Relaxed structures from a DFT study of Al(CH3CH(CH2)CH3)3 adsorbed on Al-terminated RuAl(100) precovered with 14.9 Al per nm²

They can include metastable forms and reference structures, such as a clean host or a free molecule. Learned potentials proposed many of the starting structures, and made any amorphous part.

A slab (Al96Ru54), relaxed in rev-vdW-DF2 with the first 72 atoms held:
150
Lattice="12.6974 0 0 0 12.6974 0 0 0 25" pbc="T T F"
Al 0 0 6
Al 4.233 0 6
Al 8.465 0 6
Al 2.116 2.116 6
Al 6.349 2.116 6
Al 10.581 2.116 6
Al 0 4.233 6
Al 4.233 4.233 6
Al 8.465 4.233 6
Al 2.116 6.349 6
Al 6.349 6.349 6
Al 10.581 6.349 6
Al 0 8.465 6
Al 4.233 8.465 6
Al 8.465 8.465 6
Al 2.116 10.581 6
Al 6.349 10.581 6
Al 10.581 10.581 6
Ru 2.116 0 7.496
Ru 6.349 0 7.496
Ru 10.581 0 7.496
Ru 0 2.116 7.496
Ru 4.233 2.116 7.496
Ru 8.465 2.116 7.496
Ru 2.116 4.233 7.496
Ru 6.349 4.233 7.496
Ru 10.581 4.233 7.496
Ru 0 6.349 7.496
Ru 4.233 6.349 7.496
Ru 8.465 6.349 7.496
Ru 2.116 8.465 7.496
Ru 6.349 8.465 7.496
Ru 10.581 8.465 7.496
Ru 0 10.581 7.496
Ru 4.233 10.581 7.496
Ru 8.465 10.581 7.496
Al 0 0 8.993
Al 4.233 0 8.993
Al 8.465 0 8.993
Al 2.116 2.116 8.993
Al 6.349 2.116 8.993
Al 10.581 2.116 8.993
Al 0 4.233 8.993
Al 4.233 4.233 8.993
Al 8.465 4.233 8.993
Al 2.116 6.349 8.993
Al 6.349 6.349 8.993
Al 10.581 6.349 8.993
Al 0 8.465 8.993
Al 4.233 8.465 8.993
Al 8.465 8.465 8.993
Al 2.116 10.581 8.993
Al 6.349 10.581 8.993
Al 10.581 10.581 8.993
Ru 2.116 0 10.489
Ru 6.349 0 10.489
Ru 10.581 0 10.489
Ru 0 2.116 10.489
Ru 4.233 2.116 10.489
Ru 8.465 2.116 10.489
Ru 2.116 4.233 10.489
Ru 6.349 4.233 10.489
Ru 10.581 4.233 10.489
Ru 0 6.349 10.489
Ru 4.233 6.349 10.489
Ru 8.465 6.349 10.489
Ru 2.116 8.465 10.489
Ru 6.349 8.465 10.489
Ru 10.581 8.465 10.489
Ru 0 10.581 10.489
Ru 4.233 10.581 10.489
Ru 8.465 10.581 10.489
Al 4.213 0.019 11.945
Al 6.329 2.135 11.945
Al 10.6 2.097 11.945
Al 0.019 4.213 11.945
Al 8.446 4.252 11.945
Al 2.135 6.33 11.945
Al 10.562 6.368 11.945
Al 4.252 8.446 11.945
Al 12.678 8.484 11.945
Al 2.097 10.6 11.945
Al 6.368 10.562 11.945
Al 8.484 12.678 11.945
Al 0 0 11.981
Al 2.116 2.116 11.981
Al 4.233 4.232 11.981
Al 6.349 6.349 11.981
Al 8.465 8.465 11.981
Al 10.581 10.581 11.981
Ru 6.349 0 13.438
Ru 8.465 2.116 13.438
Ru 10.581 4.233 13.438
Ru 0 6.349 13.438
Ru 2.116 8.465 13.439
Ru 4.233 10.581 13.439
Ru 2.109 0.007 13.562
Ru 0.007 2.109 13.563
Ru 4.226 2.123 13.564
Ru 2.124 4.225 13.562
Ru 6.342 4.24 13.562
Ru 4.24 6.342 13.561
Ru 8.458 6.356 13.563
Ru 6.356 8.457 13.562
Ru 10.574 8.472 13.561
Ru 8.472 10.574 13.562
Ru 12.69 10.588 13.563
Ru 10.588 12.69 13.565
Al 8.422 0.042 14.763
Al 6.391 2.075 14.763
Al 10.539 2.159 14.763
Al 8.507 4.191 14.763
Al 12.656 4.275 14.763
Al 10.623 6.307 14.763
Al 2.075 6.391 14.763
Al 0.041 8.422 14.763
Al 4.191 8.506 14.762
Al 2.159 10.539 14.763
Al 6.307 10.623 14.763
Al 4.275 12.655 14.763
Al 0.001 0 14.911
Al 2.116 2.116 14.911
Al 4.233 4.234 14.911
Al 6.348 6.349 14.911
Al 8.466 8.465 14.911
Al 10.581 10.58 14.911
Al 10.426 0.155 16.649
Al 6.348 0 16.681
Al 4.388 1.961 16.651
Al 8.466 2.115 16.681
Al 12.541 2.273 16.653
Al 6.506 4.076 16.654
Al 10.582 4.233 16.681
Al 1.961 4.389 16.652
Al 8.62 6.193 16.652
Al 0 6.348 16.681
Al 4.076 6.506 16.656
Al 10.738 8.308 16.655
Al 2.116 8.466 16.68
Al 6.192 8.62 16.653
Al 0.155 10.425 16.651
Al 4.232 10.581 16.681
Al 8.308 10.737 16.654
Al 2.273 12.541 16.653
Al -0.001 0 18.16
Al 2.117 2.115 18.161
Al 4.233 4.232 18.162
Al 6.349 6.348 18.163
Al 8.464 8.466 18.162
Al 10.582 10.582 18.161

A slab (Al96Ru54), relaxed in rev-vdW-DF2 with the first 72 atoms held:
150
Lattice="12.6974 0 0 0 12.6974 0 0 0 25" pbc="T T F"
Al 0 0 6
Al 4.233 0 6
Al 8.465 0 6
Al 2.116 2.116 6
Al 6.349 2.116 6
Al 10.581 2.116 6
Al 0 4.233 6
Al 4.233 4.233 6
Al 8.465 4.233 6
Al 2.116 6.349 6
Al 6.349 6.349 6
Al 10.581 6.349 6
Al 0 8.465 6
Al 4.233 8.465 6
Al 8.465 8.465 6
Al 2.116 10.581 6
Al 6.349 10.581 6
Al 10.581 10.581 6
Ru 2.116 0 7.496
Ru 6.349 0 7.496
Ru 10.581 0 7.496
Ru 0 2.116 7.496
Ru 4.233 2.116 7.496
Ru 8.465 2.116 7.496
Ru 2.116 4.233 7.496
Ru 6.349 4.233 7.496
Ru 10.581 4.233 7.496
Ru 0 6.349 7.496
Ru 4.233 6.349 7.496
Ru 8.465 6.349 7.496
Ru 2.116 8.465 7.496
Ru 6.349 8.465 7.496
Ru 10.581 8.465 7.496
Ru 0 10.581 7.496
Ru 4.233 10.581 7.496
Ru 8.465 10.581 7.496
Al 0 0 8.993
Al 4.233 0 8.993
Al 8.465 0 8.993
Al 2.116 2.116 8.993
Al 6.349 2.116 8.993
Al 10.581 2.116 8.993
Al 0 4.233 8.993
Al 4.233 4.233 8.993
Al 8.465 4.233 8.993
Al 2.116 6.349 8.993
Al 6.349 6.349 8.993
Al 10.581 6.349 8.993
Al 0 8.465 8.993
Al 4.233 8.465 8.993
Al 8.465 8.465 8.993
Al 2.116 10.581 8.993
Al 6.349 10.581 8.993
Al 10.581 10.581 8.993
Ru 2.116 0 10.489
Ru 6.349 0 10.489
Ru 10.581 0 10.489
Ru 0 2.116 10.489
Ru 4.233 2.116 10.489
Ru 8.465 2.116 10.489
Ru 2.116 4.233 10.489
Ru 6.349 4.233 10.489
Ru 10.581 4.233 10.489
Ru 0 6.349 10.489
Ru 4.233 6.349 10.489
Ru 8.465 6.349 10.489
Ru 2.116 8.465 10.489
Ru 6.349 8.465 10.489
Ru 10.581 8.465 10.489
Ru 0 10.581 10.489
Ru 4.233 10.581 10.489
Ru 8.465 10.581 10.489
Al 10.599 2.114 11.938
Al 2.115 6.334 11.944
Al 4.239 8.46 11.94
Al 8.472 12.681 11.944
Al 0.011 0.012 11.97
Al 4.221 0.012 11.961
Al 2.123 2.113 11.983
Al 6.323 2.122 11.959
Al 0.01 4.223 11.952
Al 4.226 4.21 11.977
Al 8.441 4.26 11.951
Al 6.363 6.335 11.965
Al 10.563 6.378 11.968
Al 8.479 8.464 11.983
Al 12.677 8.477 11.955
Al 2.12 10.592 11.952
Al 6.364 10.571 11.955
Al 10.582 10.57 11.97
Ru 8.461 2.114 13.431
Ru 10.57 4.244 13.446
Ru 10.584 0.013 13.496
Ru 4.222 6.334 13.48
Ru 12.694 6.359 13.469
Ru 2.125 8.454 13.469
Ru 6.348 8.46 13.499
Ru 0.009 10.597 13.506
Ru 4.252 10.555 13.493
Ru 8.476 10.592 13.548
Ru 6.369 12.683 13.476
Ru 4.24 2.114 13.6
Ru 12.685 2.124 13.556
Ru 2.098 4.239 13.554
Ru 6.336 4.219 13.553
Ru 8.461 6.359 13.577
Ru 10.578 8.48 13.597
Ru 2.113 12.69 13.554
Al 8.462 0.049 14.811
Al 2.085 2.116 14.84
Al 6.423 2.075 14.839
Al 10.529 2.133 14.767
Al 8.5 4.184 14.773
Al 12.623 4.292 14.794
Al 2.121 6.381 14.803
Al 6.29 6.367 14.801
Al 4.224 8.443 14.792
Al 0.054 8.458 14.781
Al 2.13 10.531 14.788
Al 6.362 10.559 14.831
Al 10.612 10.651 14.833
Al 4.284 12.623 14.757
Al 4.207 4.26 14.883
Al 10.608 6.321 14.855
Al 8.426 8.491 14.895
Al 12.683 12.694 14.891
Al 4.248 1.938 16.479
Al 8.366 6.257 16.53
Al 10.682 8.578 16.533
Al 12.572 2.264 16.598
Al 1.933 4.317 16.634
Al 6.442 4.288 16.564
Al 2.277 12.563 16.586
Al 2.129 8.466 16.741
Al 0.042 10.477 16.745
Al 4.253 10.545 16.668
Al 10.501 0.051 16.771
Al 8.549 2.164 16.794
Al 10.521 4.194 16.765
Al 0.074 6.424 16.767
Al 6.23 8.373 16.823
Al 8.554 10.693 16.755
Al 6.321 12.586 16.756
Al 4.237 6.381 16.857
Al 0.09 0.055 18.199
Al 2.084 2.072 18.17
Al 4.206 4.019 18.22
Al 10.502 6.449 18.227
Al 8.531 8.416 18.195
Al 6.315 2.145 18.268

A slab (Al96Ru54), relaxed in rev-vdW-DF2 with the first 72 atoms held:
150
Lattice="12.6974 0 0 0 12.6974 0 0 0 25" pbc="T T F"
Al 0 0 6
Al 4.233 0 6
Al 8.465 0 6
Al 2.116 2.116 6
Al 6.349 2.116 6
Al 10.581 2.116 6
Al 0 4.233 6
Al 4.233 4.233 6
Al 8.465 4.233 6
Al 2.116 6.349 6
Al 6.349 6.349 6
Al 10.581 6.349 6
Al 0 8.465 6
Al 4.233 8.465 6
Al 8.465 8.465 6
Al 2.116 10.581 6
Al 6.349 10.581 6
Al 10.581 10.581 6
Ru 2.116 0 7.496
Ru 6.349 0 7.496
Ru 10.581 0 7.496
Ru 0 2.116 7.496
Ru 4.233 2.116 7.496
Ru 8.465 2.116 7.496
Ru 2.116 4.233 7.496
Ru 6.349 4.233 7.496
Ru 10.581 4.233 7.496
Ru 0 6.349 7.496
Ru 4.233 6.349 7.496
Ru 8.465 6.349 7.496
Ru 2.116 8.465 7.496
Ru 6.349 8.465 7.496
Ru 10.581 8.465 7.496
Ru 0 10.581 7.496
Ru 4.233 10.581 7.496
Ru 8.465 10.581 7.496
Al 0 0 8.993
Al 4.233 0 8.993
Al 8.465 0 8.993
Al 2.116 2.116 8.993
Al 6.349 2.116 8.993
Al 10.581 2.116 8.993
Al 0 4.233 8.993
Al 4.233 4.233 8.993
Al 8.465 4.233 8.993
Al 2.116 6.349 8.993
Al 6.349 6.349 8.993
Al 10.581 6.349 8.993
Al 0 8.465 8.993
Al 4.233 8.465 8.993
Al 8.465 8.465 8.993
Al 2.116 10.581 8.993
Al 6.349 10.581 8.993
Al 10.581 10.581 8.993
Ru 2.116 0 10.489
Ru 6.349 0 10.489
Ru 10.581 0 10.489
Ru 0 2.116 10.489
Ru 4.233 2.116 10.489
Ru 8.465 2.116 10.489
Ru 2.116 4.233 10.489
Ru 6.349 4.233 10.489
Ru 10.581 4.233 10.489
Ru 0 6.349 10.489
Ru 4.233 6.349 10.489
Ru 8.465 6.349 10.489
Ru 2.116 8.465 10.489
Ru 6.349 8.465 10.489
Ru 10.581 8.465 10.489
Ru 0 10.581 10.489
Ru 4.233 10.581 10.489
Ru 8.465 10.581 10.489
Al 4.242 0.012 11.945
Al 10.573 2.103 11.943
Al 8.448 4.221 11.937
Al 10.603 6.376 11.943
Al 4.223 8.437 11.947
Al 2.1 10.568 11.937
Al 2.125 2.131 11.954
Al 6.344 2.12 11.975
Al 0.025 4.236 11.951
Al 4.231 4.238 11.989
Al 2.135 6.332 11.981
Al 6.324 6.331 11.953
Al 8.489 8.5 11.961
Al 12.688 8.463 11.965
Al 6.373 10.601 11.953
Al 10.564 10.581 11.987
Al 8.46 12.688 11.981
Al 12.68 12.688 11.95
Ru 10.585 4.246 13.435
Ru 8.475 6.362 13.421
Ru 6.354 8.463 13.44
Ru 4.217 10.573 13.439
Ru 10.577 0.007 13.546
Ru 4.24 2.108 13.539
Ru 8.452 2.13 13.52
Ru 12.693 2.108 13.485
Ru 0.015 6.357 13.514
Ru 2.117 8.451 13.503
Ru 12.689 10.565 13.519
Ru 2.102 12.675 13.462
Ru 6.343 0.01 13.553
Ru 2.122 4.231 13.582
Ru 6.353 4.237 13.567
Ru 4.242 6.344 13.614
Ru 10.591 8.474 13.585
Ru 8.465 10.589 13.63
Al 2.091 2.053 14.759
Al 10.595 2.175 14.755
Al 12.647 4.235 14.778
Al 8.518 4.285 14.757
Al 10.564 6.311 14.775
Al 6.433 6.408 14.794
Al 8.433 8.396 14.835
Al 4.24 8.52 14.784
Al 6.261 10.532 14.762
Al 2.127 10.573 14.787
Al 4.182 12.645 14.77
Al 0.023 12.678 14.801
Al 8.461 0.069 14.862
Al 6.346 2.122 14.908
Al 4.242 4.194 14.896
Al 2.098 6.364 14.911
Al 0.053 8.46 14.855
Al 10.617 10.609 14.904
Al 8.303 10.577 16.477
Al 0.003 2.109 16.609
Al 1.973 4.072 16.595
Al 6.492 4.409 16.635
Al 4.37 6.466 16.571
Al 10.668 8.361 16.584
Al 6.201 12.522 16.63
Al 10.686 0.19 16.663
Al 4.028 1.93 16.685
Al 8.639 2.294 16.674
Al 10.615 4.268 16.714
Al 6.285 8.508 16.748
Al 4.194 10.564 16.732
Al 2.074 12.648 16.709
Al 8.547 6.286 16.779
Al 12.612 6.337 16.764
Al 2.144 8.547 16.82
Al 0.065 10.526 16.853
Al 6.33 2.124 18.118
Al 4.223 4.222 18.136
Al 8.424 0.057 18.191
Al 2.203 6.236 18.212
Al 10.389 10.616 18.213
Al 8.522 8.509 18.274

A slab (Al96Ru54), relaxed in rev-vdW-DF2 with the first 72 atoms held:
150
Lattice="12.6974 0 0 0 12.6974 0 0 0 25" pbc="T T F"
Al 0 0 6
Al 4.233 0 6
Al 8.465 0 6
Al 2.116 2.116 6
Al 6.349 2.116 6
Al 10.581 2.116 6
Al 0 4.233 6
Al 4.233 4.233 6
Al 8.465 4.233 6
Al 2.116 6.349 6
Al 6.349 6.349 6
Al 10.581 6.349 6
Al 0 8.465 6
Al 4.233 8.465 6
Al 8.465 8.465 6
Al 2.116 10.581 6
Al 6.349 10.581 6
Al 10.581 10.581 6
Ru 2.116 0 7.496
Ru 6.349 0 7.496
Ru 10.581 0 7.496
Ru 0 2.116 7.496
Ru 4.233 2.116 7.496
Ru 8.465 2.116 7.496
Ru 2.116 4.233 7.496
Ru 6.349 4.233 7.496
Ru 10.581 4.233 7.496
Ru 0 6.349 7.496
Ru 4.233 6.349 7.496
Ru 8.465 6.349 7.496
Ru 2.116 8.465 7.496
Ru 6.349 8.465 7.496
Ru 10.581 8.465 7.496
Ru 0 10.581 7.496
Ru 4.233 10.581 7.496
Ru 8.465 10.581 7.496
Al 0 0 8.993
Al 4.233 0 8.993
Al 8.465 0 8.993
Al 2.116 2.116 8.993
Al 6.349 2.116 8.993
Al 10.581 2.116 8.993
Al 0 4.233 8.993
Al 4.233 4.233 8.993
Al 8.465 4.233 8.993
Al 2.116 6.349 8.993
Al 6.349 6.349 8.993
Al 10.581 6.349 8.993
Al 0 8.465 8.993
Al 4.233 8.465 8.993
Al 8.465 8.465 8.993
Al 2.116 10.581 8.993
Al 6.349 10.581 8.993
Al 10.581 10.581 8.993
Ru 2.116 0 10.489
Ru 6.349 0 10.489
Ru 10.581 0 10.489
Ru 0 2.116 10.489
Ru 4.233 2.116 10.489
Ru 8.465 2.116 10.489
Ru 2.116 4.233 10.489
Ru 6.349 4.233 10.489
Ru 10.581 4.233 10.489
Ru 0 6.349 10.489
Ru 4.233 6.349 10.489
Ru 8.465 6.349 10.489
Ru 2.116 8.465 10.489
Ru 6.349 8.465 10.489
Ru 10.581 8.465 10.489
Ru 0 10.581 10.489
Ru 4.233 10.581 10.489
Ru 8.465 10.581 10.489
Al 10.587 2.1 11.941
Al 0.016 4.228 11.943
Al 8.441 4.254 11.949
Al 10.57 6.371 11.948
Al 4.242 8.451 11.947
Al 6.365 10.566 11.945
Al 4.219 0.019 11.951
Al 2.13 2.116 11.975
Al 6.321 2.134 11.959
Al 4.23 4.215 11.986
Al 2.12 6.334 11.954
Al 6.354 6.342 11.969
Al 8.469 8.471 11.97
Al 12.694 8.482 11.959
Al 2.098 10.581 11.955
Al 10.592 10.591 11.982
Al 8.486 12.688 11.952
Al 12.689 12.685 11.979
Ru 6.356 -0.001 13.444
Ru 8.451 2.123 13.446
Ru 10.571 4.255 13.431
Ru 12.693 2.116 13.501
Ru 4.232 6.34 13.51
Ru 12.689 6.347 13.468
Ru 8.473 6.366 13.534
Ru 2.123 8.448 13.494
Ru 6.361 8.466 13.534
Ru 10.583 8.47 13.529
Ru 4.245 10.561 13.453
Ru 8.472 10.594 13.533
Ru 2.115 12.688 13.526
Ru 10.573 0.011 13.583
Ru 4.231 2.112 13.623
Ru 2.11 4.225 13.562
Ru 6.345 4.23 13.563
Ru -0.001 10.581 13.585
Al 10.548 2.188 14.738
Al 8.398 0.037 14.816
Al 6.412 2.08 14.841
Al 8.511 4.224 14.788
Al 12.631 4.262 14.767
Al 2.109 6.366 14.807
Al 6.339 6.369 14.817
Al 0.013 8.406 14.8
Al 4.235 8.468 14.798
Al 2.173 10.542 14.779
Al 6.337 10.598 14.791
Al 4.282 12.61 14.762
Al 0.016 0.023 14.881
Al 2.058 2.093 14.852
Al 4.224 4.266 14.898
Al 10.595 6.33 14.856
Al 8.483 8.485 14.859
Al 10.567 10.577 14.887
Al 4.245 1.947 16.479
Al 10.432 0.145 16.571
Al 12.557 2.287 16.648
Al 1.959 4.311 16.612
Al 6.486 4.31 16.589
Al 0.126 10.408 16.598
Al 8.515 2.177 16.74
Al 10.543 4.196 16.727
Al 0.038 6.35 16.745
Al 8.42 6.361 16.697
Al 2.125 8.437 16.688
Al 6.381 8.466 16.693
Al 10.638 8.463 16.747
Al 4.269 10.54 16.731
Al 2.307 12.531 16.654
Al 8.394 10.619 16.779
Al 6.304 12.606 16.793
Al 4.262 6.442 16.861
Al -0.001 12.687 18.08
Al 2.084 2.083 18.21
Al 4.218 4.054 18.185
Al 6.314 2.17 18.285
Al 10.563 6.3 18.348
Al 10.667 10.737 18.263

A slab (Al97C12H27Ru54), relaxed in rev-vdW-DF2 with the first 72 atoms held:
190
Lattice="12.6974 0 0 0 12.6974 0 0 0 30" pbc="T T F"
Al 0 0 6
Al 4.233 0 6
Al 8.465 0 6
Al 2.116 2.116 6
Al 6.349 2.116 6
Al 10.581 2.116 6
Al 0 4.233 6
Al 4.233 4.233 6
Al 8.465 4.233 6
Al 2.116 6.349 6
Al 6.349 6.349 6
Al 10.581 6.349 6
Al 0 8.465 6
Al 4.233 8.465 6
Al 8.465 8.465 6
Al 2.116 10.581 6
Al 6.349 10.581 6
Al 10.581 10.581 6
Ru 2.116 0 7.496
Ru 6.349 0 7.496
Ru 10.581 0 7.496
Ru 0 2.116 7.496
Ru 4.233 2.116 7.496
Ru 8.465 2.116 7.496
Ru 2.116 4.233 7.496
Ru 6.349 4.233 7.496
Ru 10.581 4.233 7.496
Ru 0 6.349 7.496
Ru 4.233 6.349 7.496
Ru 8.465 6.349 7.496
Ru 2.116 8.465 7.496
Ru 6.349 8.465 7.496
Ru 10.581 8.465 7.496
Ru 0 10.581 7.496
Ru 4.233 10.581 7.496
Ru 8.465 10.581 7.496
Al 0 0 8.993
Al 4.233 0 8.993
Al 8.465 0 8.993
Al 2.116 2.116 8.993
Al 6.349 2.116 8.993
Al 10.581 2.116 8.993
Al 0 4.233 8.993
Al 4.233 4.233 8.993
Al 8.465 4.233 8.993
Al 2.116 6.349 8.993
Al 6.349 6.349 8.993
Al 10.581 6.349 8.993
Al 0 8.465 8.993
Al 4.233 8.465 8.993
Al 8.465 8.465 8.993
Al 2.116 10.581 8.993
Al 6.349 10.581 8.993
Al 10.581 10.581 8.993
Ru 2.116 0 10.489
Ru 6.349 0 10.489
Ru 10.581 0 10.489
Ru 0 2.116 10.489
Ru 4.233 2.116 10.489
Ru 8.465 2.116 10.489
Ru 2.116 4.233 10.489
Ru 6.349 4.233 10.489
Ru 10.581 4.233 10.489
Ru 0 6.349 10.489
Ru 4.233 6.349 10.489
Ru 8.465 6.349 10.489
Ru 2.116 8.465 10.489
Ru 6.349 8.465 10.489
Ru 10.581 8.465 10.489
Ru 0 10.581 10.489
Ru 4.233 10.581 10.489
Ru 8.465 10.581 10.489
Al 4.204 0.032 11.949
Al 10.602 2.095 11.938
Al 0.03 4.207 11.947
Al 8.438 4.26 11.945
Al 2.148 6.315 11.95
Al 10.561 6.367 11.939
Al 4.26 8.438 11.944
Al 12.679 8.484 11.935
Al 2.093 10.604 11.939
Al 6.367 10.561 11.937
Al 8.484 12.68 11.934
Al 2.123 2.12 11.994
Al 6.314 2.149 11.951
Al 4.229 4.227 12.003
Al 6.351 6.35 11.989
Al 8.462 8.46 11.98
Al 10.585 10.584 11.974
Al 12.695 12.694 11.982
Ru 6.34 0.011 13.421
Ru 8.463 2.12 13.417
Ru 10.582 4.232 13.425
Ru 0.012 6.339 13.424
Ru 2.121 8.461 13.416
Ru 4.232 10.581 13.422
Ru 10.581 8.468 13.539
Ru 8.468 10.581 13.534
Ru 4.22 2.119 13.637
Ru 12.693 2.103 13.553
Ru 2.121 4.222 13.625
Ru 6.344 4.247 13.587
Ru 4.246 6.343 13.585
Ru 8.469 6.36 13.583
Ru 6.359 8.47 13.578
Ru 12.691 10.581 13.562
Ru 2.099 12.695 13.569
Ru 10.58 12.693 13.562
Al 8.408 0.046 14.733
Al 10.649 6.308 14.744
Al 0.049 8.409 14.733
Al 2.162 10.524 14.747
Al 6.309 10.648 14.743
Al 6.414 2.078 14.767
Al 10.531 2.163 14.752
Al 8.518 4.184 14.756
Al 12.632 4.264 14.766
Al 2.08 6.41 14.768
Al 4.185 8.516 14.755
Al 4.269 12.625 14.765
Al 2.075 2.088 14.9
Al 6.365 6.369 14.9
Al 8.485 8.489 14.902
Al 10.571 10.574 14.873
Al 12.679 12.69 14.92
Al 4.243 4.246 14.955
Al 10.403 0.132 16.587
Al 4.386 1.92 16.621
Al 6.516 4.144 16.645
Al 1.915 4.391 16.649
Al 8.67 6.224 16.616
Al 4.141 6.512 16.646
Al 10.755 8.329 16.604
Al 6.219 8.68 16.621
Al 0.131 10.406 16.583
Al 8.325 10.758 16.61
Al 6.354 0.002 16.691
Al 8.457 2.119 16.664
Al 12.491 2.242 16.707
Al 10.583 4.24 16.675
Al 0.001 6.359 16.683
Al 2.122 8.459 16.662
Al 4.229 10.585 16.676
Al 2.22 12.501 16.657
Al 4.188 4.171 18.035
Al 2.106 2.085 18.12
Al 8.524 8.526 18.104
Al 10.585 10.583 18.126
Al 12.608 12.608 18.118
Al 6.514 6.526 18.19
H 2.963 6.998 19.258
H 3.76 12.562 19.319
H 6.965 2.932 19.381
H 9.421 3.233 19.555
H 3.28 9.433 19.618
H 8.609 4.815 19.711
H 4.826 8.58 19.872
C 2.191 2.086 20.124
C 8.739 3.829 20.187
Al 5.279 5.295 20.201
H 1.078 8.306 20.202
C 3.054 7.366 20.305
C 3.801 8.7 20.259
C 3.648 0.017 20.408
H 8.306 1.125 20.428
H 4.334 2.047 20.355
H 2.062 3.138 20.439
C 7.399 3.118 20.39
H 1.301 1.536 20.484
H 2.779 12.118 20.737
C 3.461 1.495 20.756
H 1.058 6.627 20.803
C 1.625 7.571 20.819
H 4.545 12.298 20.892
C 7.619 1.744 21.032
H 6.669 1.195 21.131
C 3.831 6.321 21.123
C 6.425 3.996 21.197
H 9.239 3.989 21.157
H 3.873 9.136 21.27
H 3.138 5.528 21.471
H 5.699 3.359 21.737
H 1.634 7.942 21.858
H 8.054 1.851 22.039
H 6.979 4.54 21.987
H 4.233 6.787 22.043
C 3.442 1.689 22.277
H 3.337 2.752 22.544
H 2.592 1.146 22.722
H 4.366 1.309 22.741
